Relaxed structures: CuGa2 with Zn on 3 of 7 Cu sites and Al on 7 of 14 Ga sites

The cell and atoms relaxed within their starting symmetry. The learned potential PET-MAD chose the sites of any additives.

The crystal (Al7Cu4Ga7Zn3), relaxed in r2SCAN:
21
Lattice="6.4429 0.0308 -0.0394 1.3226 6.9768 -0.0277 2.5412 2.1282 7.4376" pbc="T T T"
Cu 1.374 6.935 0.014
Al 4.518 1.614 0.262
Ga 7.144 4.542 0.537
Cu 5.233 6.238 1.081
Al 1.993 0.973 1.351
Ga 4.568 3.763 1.615
Zn 2.611 5.54 2.153
Ga 7.151 7.409 2.404
Ga 1.864 3.034 2.783
Zn 6.449 4.938 3.135
Ga 4.57 6.786 3.541
Al 5.747 2.471 3.883
Zn 3.813 4.274 4.167
Ga 8.331 6.081 4.688
Al 3.139 1.869 5.013
Cu 7.653 3.596 5.204
Ga 5.745 5.285 5.724
Al 8.39 8.226 6.04
Cu 5.097 2.853 6.317
Al 3.14 4.468 6.722
Al 5.861 7.442 7.044
